Relaxed structures: P63/mmc Nb4AlC3(0001) on Fd-3m LaRu2(110)

10 cells of Nb4AlC3(0001) on 2 of LaRu2(110), with [1-100] along [1-10]; the film is strained by −0.3% and −2.3% in the plane and +1.2% along its normal. The learned potential PET-MAD placed the film on the substrate, for up to three pairs of terminations. DFT then relaxed up to 6 Å on each side of the interface, with the rest of the substrate held and the rest of the film rigid, and the same atoms of each slab alone.

The interface (10 Al, 30 C, 20 La, 40 Nb and 40 Ru atoms), relaxed in r2SCAN+rVV10:
140
Lattice="5.4147 0 0 0 15.315 0 0 0 38.4" pbc="T T F"
La 2.767 3.383 7.214
La 0.032 6.192 7.212
La 2.767 11.04 7.214
La 0.032 13.85 7.212
Ru 1.401 0.952 7.632
Ru 4.115 0.988 7.632
Ru 1.401 8.609 7.632
Ru 4.115 8.645 7.632
Ru 0.055 2.861 8.803
Ru 2.745 6.731 8.783
Ru 0.055 10.518 8.803
Ru 2.745 14.388 8.783
Ru 1.397 4.795 9.876
Ru 4.087 4.782 9.894
Ru 4.087 12.44 9.894
Ru 1.397 12.452 9.876
La 2.738 1.959 10.219
La 0.032 7.612 10.215
La 2.738 9.617 10.219
La 0.032 15.269 10.215
Ru 0.005 2.924 11.446
Ru 2.728 6.646 11.447
Ru 0.005 10.582 11.446
Ru 2.728 14.304 11.447
Ru 1.354 0.957 12.777
Ru 4.061 0.957 12.777
La 2.707 3.829 12.777
La 0 5.743 12.777
Ru 1.354 8.615 12.777
Ru 4.061 8.615 12.777
La 2.707 11.486 12.777
La 0 13.401 12.777
Ru 0 2.872 14.13
Ru 2.707 6.7 14.13
Ru 0 10.529 14.13
Ru 2.707 14.358 14.13
La 0.021 0.015 15.461
La 2.759 1.881 15.464
Ru 1.457 4.783 15.475
Ru 4.151 4.776 15.481
La 0.044 7.676 15.46
La 2.723 9.565 15.454
Ru 4.116 12.42 15.534
Ru 1.377 12.478 15.527
Ru 0.207 2.815 16.757
Ru 2.902 6.768 16.762
Ru 0.013 10.599 16.759
Ru 2.722 14.241 16.754
La 3.087 3.76 18.147
La 0.375 5.816 18.148
Ru 4.345 8.591 18.246
La 2.702 11.247 18.228
La 5.411 13.61 18.237
Ru 1.672 0.965 18.256
Ru 4.157 1.019 18.974
Ru 1.455 8.529 18.959
Ru 0.51 2.949 19.221
Ru 3.219 6.577 19.236
Ru 5.402 10.755 19.256
Ru 2.694 14.1 19.251
Nb 1.537 0.92 21.088
Nb 4.244 8.617 21.079
Nb 4.254 2.446 21.258
Nb 1.516 4.02 21.288
Nb 4.225 5.516 21.291
Nb 1.546 7.091 21.256
Nb 1.506 10.117 21.284
Nb 4.231 11.688 21.306
Nb 1.524 13.162 21.306
Nb 4.214 14.735 21.286
C 5.167 0.955 22.449
C 2.418 2.451 22.415
C 5.126 7.086 22.415
C 2.46 8.582 22.447
C 5.169 3.987 22.496
C 2.46 5.549 22.496
C 5.136 10.121 22.471
C 2.419 11.647 22.492
C 5.127 13.203 22.491
C 2.429 14.73 22.471
Nb 3.331 0.941 23.761
Nb 0.656 2.459 23.754
Nb 3.357 3.992 23.788
Nb 0.65 5.544 23.788
Nb 3.362 7.077 23.754
Nb 0.623 8.595 23.76
Nb 3.343 10.12 23.762
Nb 0.623 11.659 23.789
Nb 3.33 13.192 23.789
Nb 0.636 14.73 23.763
C 1.554 0.935 25.124
C 4.259 2.466 25.121
C 1.549 4.004 25.125
C 4.256 5.532 25.125
C 1.551 7.071 25.12
C 4.262 8.601 25.124
C 1.548 10.124 25.12
C 4.247 11.658 25.132
C 1.54 13.193 25.132
C 4.255 14.726 25.12
Nb 5.167 0.939 26.455
Nb 2.459 2.471 26.455
Nb 5.167 4.002 26.455
Nb 2.459 5.534 26.455
Nb 5.167 7.065 26.455
Nb 2.459 8.597 26.455
Nb 5.167 10.128 26.455
Nb 2.459 11.66 26.455
Nb 5.167 13.191 26.455
Nb 2.459 14.723 26.455
C 3.368 0.939 27.764
C 0.66 2.47 27.764
C 3.368 4.002 27.764
C 0.66 5.533 27.764
C 3.368 7.065 27.764
C 0.66 8.596 27.764
C 3.368 10.128 27.764
C 0.66 11.659 27.764
C 3.368 13.191 27.764
C 0.66 14.722 27.764
Nb 1.57 0.94 28.957
Nb 4.277 2.471 28.957
Nb 1.57 4.003 28.957
Nb 4.277 5.534 28.957
Nb 1.57 7.066 28.957
Nb 4.277 8.597 28.957
Nb 1.57 10.129 28.957
Nb 4.277 11.66 28.957
Nb 1.57 13.192 28.957
Nb 4.277 14.723 28.957
Al 5.202 0.939 31.183
Al 2.494 2.47 31.183
Al 5.202 4.002 31.183
Al 2.494 5.533 31.183
Al 5.202 7.065 31.183
Al 2.494 8.596 31.183
Al 5.202 10.128 31.183
Al 2.494 11.659 31.183
Al 5.202 13.191 31.183
Al 2.494 14.722 31.183

The strained slab of P63/mmc Nb4AlC3(0001) alone (10 Al, 30 C and 40 Nb atoms), relaxed in r2SCAN+rVV10:
80
Lattice="5.4147 0 0 0 15.315 0 0 0 23.04" pbc="T T F"
Nb 1.551 0.94 6.592
Nb 4.258 2.471 6.592
Nb 1.551 4.003 6.592
Nb 4.258 5.534 6.592
Nb 1.551 7.066 6.592
Nb 4.258 8.597 6.592
Nb 1.551 10.129 6.592
Nb 4.258 11.66 6.592
Nb 1.551 13.191 6.592
Nb 4.258 14.723 6.592
C 5.166 0.94 7.733
C 2.458 2.471 7.733
C 5.166 4.002 7.733
C 2.458 5.534 7.733
C 5.166 7.065 7.733
C 2.458 8.597 7.733
C 5.166 10.128 7.733
C 2.458 11.66 7.733
C 5.166 13.191 7.733
C 2.458 14.723 7.733
Nb 3.363 0.94 9.063
Nb 0.656 2.471 9.063
Nb 3.363 4.003 9.063
Nb 0.656 5.534 9.063
Nb 3.363 7.066 9.063
Nb 0.656 8.597 9.063
Nb 3.363 10.129 9.063
Nb 0.656 11.66 9.063
Nb 3.363 13.191 9.063
Nb 0.656 14.723 9.063
C 1.57 0.94 10.416
C 4.277 2.471 10.416
C 1.57 4.003 10.416
C 4.277 5.534 10.416
C 1.57 7.066 10.416
C 4.277 8.597 10.416
C 1.57 10.129 10.416
C 4.277 11.66 10.416
C 1.57 13.191 10.416
C 4.277 14.723 10.416
Nb 5.188 0.94 11.749
Nb 2.481 2.471 11.749
Nb 5.188 4.003 11.749
Nb 2.481 5.534 11.749
Nb 5.188 7.066 11.749
Nb 2.481 8.597 11.749
Nb 5.188 10.129 11.749
Nb 2.481 11.66 11.749
Nb 5.188 13.191 11.749
Nb 2.481 14.723 11.749
C 3.389 0.939 13.058
C 0.682 2.471 13.058
C 3.389 4.002 13.058
C 0.682 5.534 13.058
C 3.389 7.065 13.058
C 0.682 8.597 13.058
C 3.389 10.128 13.058
C 0.682 11.66 13.058
C 3.389 13.191 13.058
C 0.682 14.723 13.058
Nb 1.591 0.94 14.251
Nb 4.299 2.472 14.251
Nb 1.591 4.003 14.251
Nb 4.299 5.535 14.251
Nb 1.591 7.066 14.251
Nb 4.299 8.598 14.251
Nb 1.591 10.129 14.251
Nb 4.299 11.661 14.251
Nb 1.591 13.192 14.251
Nb 4.299 14.723 14.251
Al 5.223 0.939 16.477
Al 2.516 2.471 16.477
Al 5.223 4.002 16.477
Al 2.516 5.534 16.477
Al 5.223 7.065 16.477
Al 2.516 8.597 16.477
Al 5.223 10.128 16.477
Al 2.516 11.66 16.477
Al 5.223 13.191 16.477
Al 2.516 14.723 16.477

The interface (10 Al, 30 C, 20 La, 40 Nb and 40 Ru atoms), relaxed in r2SCAN+rVV10:
140
Lattice="5.4147 0 0 0 15.315 0 0 0 38.4" pbc="T T F"
La 2.767 3.383 7.473
La 0.032 6.192 7.471
La 2.767 11.04 7.473
La 0.032 13.85 7.471
Ru 1.401 0.952 7.891
Ru 4.115 0.988 7.892
Ru 1.401 8.609 7.891
Ru 4.115 8.645 7.892
Ru 2.745 6.731 9.043
Ru 2.745 14.388 9.043
Ru 0.055 2.861 9.062
Ru 0.055 10.518 9.062
Ru 1.397 4.795 10.136
Ru 1.397 12.452 10.136
Ru 4.087 4.782 10.154
Ru 4.087 12.44 10.154
La 2.738 1.959 10.479
La 0.032 7.612 10.475
La 2.738 9.617 10.479
La 0.032 15.269 10.475
Ru 0.005 2.924 11.705
Ru 2.728 6.646 11.707
Ru 0.005 10.582 11.705
Ru 2.728 14.304 11.707
Ru 1.354 0.957 13.036
Ru 4.061 0.957 13.036
La 2.707 3.829 13.036
La 0 5.743 13.036
Ru 1.354 8.615 13.036
Ru 4.061 8.615 13.036
La 2.707 11.486 13.036
La 0 13.401 13.036
Ru 0 2.872 14.39
Ru 2.707 6.7 14.39
Ru 0 10.529 14.39
Ru 2.707 14.358 14.39
La 2.689 1.867 15.623
Ru 1.339 4.783 15.627
Ru 4.053 4.779 15.632
La 5.379 0.026 15.673
La 5.4 7.666 15.708
La 2.683 9.467 15.715
Ru 1.305 12.392 15.73
Ru 4.05 12.392 15.723
Ru 2.603 14.301 17.048
Ru 5.396 2.699 17.099
Ru 5.332 10.374 17.104
Ru 2.694 6.816 17.201
La 2.698 3.875 18.179
La 5.41 5.61 18.244
La 2.614 11.181 18.318
La 5.309 13.585 18.279
Ru 1.466 1.062 18.503
Ru 3.917 1.069 18.558
Ru 4.151 8.358 18.733
Ru 1.248 8.364 18.775
Ru 5.329 10.872 19.603
Ru 2.624 14.038 19.604
Ru 5.393 2.649 19.983
Ru 2.712 6.755 20.446
Al 2.732 2.426 20.899
Al 0.039 7.263 20.895
Al 4.021 0.167 21.014
Al 1.237 0.289 20.968
Al 1.275 4.639 21.016
Al 4.101 4.66 21.013
Al 3.93 9.424 21.035
Al 3.927 12.405 21.026
Al 1.246 12.53 21.015
Al 1.321 9.549 21.066
Nb 5.367 2.742 23.124
Nb 2.643 7.364 23.151
Nb 2.665 1.17 23.342
Nb 2.67 4.264 23.325
Nb 5.364 5.783 23.289
Nb 2.657 10.402 23.307
Nb 5.363 11.861 23.315
Nb 2.656 13.462 23.262
Nb 5.372 14.94 23.326
Nb 5.36 8.825 23.366
C 4.488 1.2 24.462
C 1.735 2.727 24.462
C 4.487 4.238 24.485
C 1.756 5.814 24.457
C 4.423 7.305 24.483
C 1.771 8.846 24.501
C 4.445 10.364 24.524
C 1.758 11.935 24.508
C 4.458 13.416 24.494
C 1.75 14.973 24.516
Nb 0.834 1.201 25.782
Nb 3.565 2.716 25.786
Nb 0.849 4.244 25.787
Nb 3.544 5.798 25.775
Nb 0.851 7.306 25.8
Nb 3.54 8.844 25.802
Nb 0.843 10.377 25.807
Nb 3.551 11.916 25.804
Nb 0.847 13.441 25.803
Nb 3.553 14.97 25.802
C 2.643 1.19 27.149
C 5.351 2.722 27.149
C 2.643 4.253 27.149
C 5.351 5.785 27.149
C 2.643 7.316 27.149
C 5.351 8.848 27.149
C 2.643 10.379 27.149
C 5.351 11.911 27.149
C 2.643 13.442 27.149
C 5.351 14.974 27.149
Nb 4.439 1.193 28.459
Nb 1.732 2.725 28.459
Nb 4.439 4.256 28.459
Nb 1.732 5.788 28.459
Nb 4.439 7.319 28.459
Nb 1.732 8.851 28.459
Nb 4.439 10.382 28.459
Nb 1.732 11.914 28.459
Nb 4.439 13.445 28.459
Nb 1.732 14.977 28.459
C 0.825 1.19 29.85
C 3.532 2.721 29.85
C 0.825 4.253 29.85
C 3.532 5.784 29.85
C 0.825 7.316 29.85
C 3.532 8.847 29.85
C 0.825 10.379 29.85
C 3.532 11.91 29.85
C 0.825 13.442 29.85
C 3.532 14.973 29.85
Nb 2.621 1.19 30.971
Nb 5.329 2.722 30.971
Nb 2.621 4.253 30.971
Nb 5.329 5.785 30.971
Nb 2.621 7.316 30.971
Nb 5.329 8.848 30.971
Nb 2.621 10.379 30.971
Nb 5.329 11.911 30.971
Nb 2.621 13.442 30.971
Nb 5.329 14.974 30.971

The strained slab of P63/mmc Nb4AlC3(0001) alone (10 Al, 30 C and 40 Nb atoms), relaxed in r2SCAN+rVV10:
80
Lattice="5.4147 0 0 0 15.315 0 0 0 23.04" pbc="T T F"
Al 0.9 0.95 6.535
Al 3.608 2.482 6.535
Al 0.9 4.013 6.535
Al 3.609 5.544 6.535
Al 0.9 7.076 6.535
Al 3.607 8.608 6.535
Al 0.902 10.138 6.535
Al 3.609 11.67 6.535
Al 0.899 13.202 6.535
Al 3.609 14.733 6.535
Nb 2.696 0.95 8.794
Nb 5.403 2.481 8.794
Nb 2.696 4.013 8.794
Nb 5.403 5.544 8.794
Nb 2.696 7.076 8.794
Nb 5.403 8.607 8.794
Nb 2.696 10.139 8.794
Nb 5.403 11.67 8.794
Nb 2.696 13.202 8.794
Nb 5.403 14.733 8.794
C 4.494 0.95 10.006
C 1.787 2.481 10.005
C 4.494 4.013 10.006
C 1.787 5.545 10.005
C 4.494 7.076 10.006
C 1.787 8.607 10.006
C 4.494 10.139 10.006
C 1.787 11.67 10.005
C 4.494 13.202 10.006
C 1.787 14.733 10.005
Nb 0.878 0.95 11.31
Nb 3.585 2.481 11.31
Nb 0.878 4.013 11.31
Nb 3.585 5.545 11.31
Nb 0.878 7.076 11.31
Nb 3.585 8.607 11.31
Nb 0.878 10.139 11.31
Nb 3.585 11.67 11.31
Nb 0.878 13.202 11.31
Nb 3.585 14.733 11.31
C 2.675 0.95 12.656
C 5.383 2.481 12.656
C 2.675 4.013 12.656
C 5.383 5.544 12.656
C 2.675 7.076 12.656
C 5.383 8.607 12.656
C 2.675 10.139 12.656
C 5.383 11.67 12.656
C 2.675 13.202 12.656
C 5.383 14.733 12.656
Nb 4.471 0.953 13.966
Nb 1.764 2.484 13.966
Nb 4.471 4.016 13.966
Nb 1.764 5.547 13.966
Nb 4.471 7.079 13.966
Nb 1.764 8.61 13.966
Nb 4.471 10.142 13.966
Nb 1.764 11.673 13.966
Nb 4.471 13.205 13.966
Nb 1.764 14.736 13.966
C 0.856 0.949 15.357
C 3.563 2.481 15.357
C 0.856 4.012 15.357
C 3.563 5.544 15.357
C 0.856 7.075 15.357
C 3.563 8.607 15.357
C 0.856 10.138 15.357
C 3.563 11.67 15.357
C 0.856 13.201 15.357
C 3.563 14.733 15.357
Nb 2.653 0.95 16.478
Nb 5.36 2.481 16.478
Nb 2.653 4.013 16.478
Nb 5.36 5.544 16.478
Nb 2.653 7.076 16.478
Nb 5.36 8.607 16.478
Nb 2.653 10.139 16.478
Nb 5.36 11.67 16.478
Nb 2.653 13.202 16.478
Nb 5.36 14.733 16.478

The interface (10 Al, 30 C, 20 La, 40 Nb and 40 Ru atoms), relaxed in r2SCAN+rVV10:
140
Lattice="5.4147 0 0 0 15.315 0 0 0 38.4" pbc="T T F"
Ru 2.753 6.224 6.897
Ru 2.753 13.881 6.897
La 0.033 7.412 7.542
La 0.033 15.07 7.542
La 2.73 2.182 7.635
La 2.73 9.84 7.635
Ru 1.258 4.625 7.979
Ru 4.229 4.617 7.99
Ru 1.258 12.283 7.979
Ru 4.229 12.274 7.99
Ru 2.741 6.8 9.224
Ru 2.741 14.458 9.224
Ru 0.027 2.735 9.318
Ru 0.027 10.392 9.318
Ru 1.365 0.887 10.432
Ru 4.094 0.9 10.422
Ru 1.365 8.544 10.432
Ru 4.094 8.557 10.422
La 2.729 3.801 10.636
La 0.021 5.79 10.607
La 2.729 11.458 10.636
La 0.021 13.447 10.607
Ru 0.013 2.885 11.923
Ru 0.013 10.543 11.923
Ru 2.711 6.721 11.986
Ru 2.711 14.378 11.986
La 0 0 13.265
La 2.707 1.914 13.265
Ru 1.354 4.786 13.265
Ru 4.061 4.786 13.265
La 0 7.657 13.265
La 2.707 9.572 13.265
Ru 1.354 12.443 13.265
Ru 4.061 12.443 13.265
Ru 5.407 2.825 14.64
Ru 2.671 6.679 14.625
Ru 0.002 10.481 14.631
Ru 2.749 14.346 14.614
Ru 1.295 0.917 15.92
La 5.365 5.582 15.914
Ru 4.138 8.571 15.931
La 0.062 13.246 15.9
Ru 4.081 0.872 15.964
La 2.697 3.761 16.02
Ru 1.343 8.534 15.961
La 2.733 11.425 16.008
Ru 2.691 6.637 17.192
Ru 2.741 14.3 17.204
Ru 5.374 2.755 17.365
Ru 0.089 10.414 17.354
La 2.507 1.699 18.618
La 0.111 7.337 18.616
La 2.953 9.37 18.614
La 5.346 14.982 18.607
Ru 4.281 12.001 18.832
Ru 1.158 4.348 18.867
Ru 4.13 3.812 19.417
Ru 2.931 6.109 19.494
Ru 1.261 11.505 19.474
Ru 2.552 13.745 19.498
Nb 1.391 3.704 21.495
Nb 4.044 11.352 21.47
Nb 4.119 2.188 21.574
Nb 4.137 5.237 21.614
Nb 1.431 6.75 21.61
Nb 4.068 8.244 21.644
Nb 1.339 9.844 21.571
Nb 1.297 12.882 21.629
Nb 4.007 14.41 21.611
Nb 1.371 0.579 21.651
C 2.3 2.164 22.743
C 4.97 9.825 22.744
C 4.991 0.621 22.798
C 5.026 3.671 22.794
C 2.302 5.197 22.784
C 5.012 6.758 22.818
C 2.277 8.283 22.793
C 2.266 11.339 22.786
C 4.914 12.856 22.78
C 2.272 14.407 22.843
Nb 3.201 0.636 24.102
Nb 0.501 2.149 24.088
Nb 3.194 3.673 24.085
Nb 0.492 5.218 24.1
Nb 3.191 6.745 24.115
Nb 0.488 8.284 24.097
Nb 3.191 9.806 24.078
Nb 0.452 11.327 24.083
Nb 3.169 12.868 24.096
Nb 0.455 14.401 24.121
C 4.111 2.156 25.447
C 1.402 3.682 25.447
C 4.105 5.212 25.449
C 1.393 6.75 25.448
C 4.097 8.281 25.45
C 1.389 9.817 25.446
C 4.091 11.338 25.448
C 1.392 0.618 25.451
C 1.375 12.867 25.456
C 4.086 14.403 25.453
Nb 5.009 0.621 26.782
Nb 2.302 2.152 26.782
Nb 5.009 3.684 26.782
Nb 2.302 5.215 26.782
Nb 5.009 6.747 26.782
Nb 2.302 8.278 26.782
Nb 5.009 9.81 26.782
Nb 2.302 11.341 26.782
Nb 5.009 12.873 26.782
Nb 2.302 14.404 26.782
C 3.21 0.621 28.092
C 0.503 2.152 28.092
C 3.21 3.684 28.092
C 0.503 5.215 28.092
C 3.21 6.747 28.092
C 0.503 8.278 28.092
C 3.21 9.81 28.092
C 0.503 11.341 28.092
C 3.21 12.873 28.092
C 0.503 14.404 28.092
Nb 1.413 0.622 29.284
Nb 4.12 2.153 29.284
Nb 1.413 3.684 29.284
Nb 4.12 5.216 29.284
Nb 1.413 6.747 29.284
Nb 4.12 8.279 29.284
Nb 1.413 9.81 29.284
Nb 4.12 11.342 29.284
Nb 1.413 12.873 29.284
Nb 4.12 14.405 29.284
Al 5.045 0.621 31.511
Al 2.337 2.152 31.511
Al 5.045 3.684 31.511
Al 2.337 5.215 31.511
Al 5.045 6.747 31.511
Al 2.337 8.278 31.511
Al 5.045 9.81 31.511
Al 2.337 11.341 31.511
Al 5.045 12.873 31.511
Al 2.337 14.404 31.511
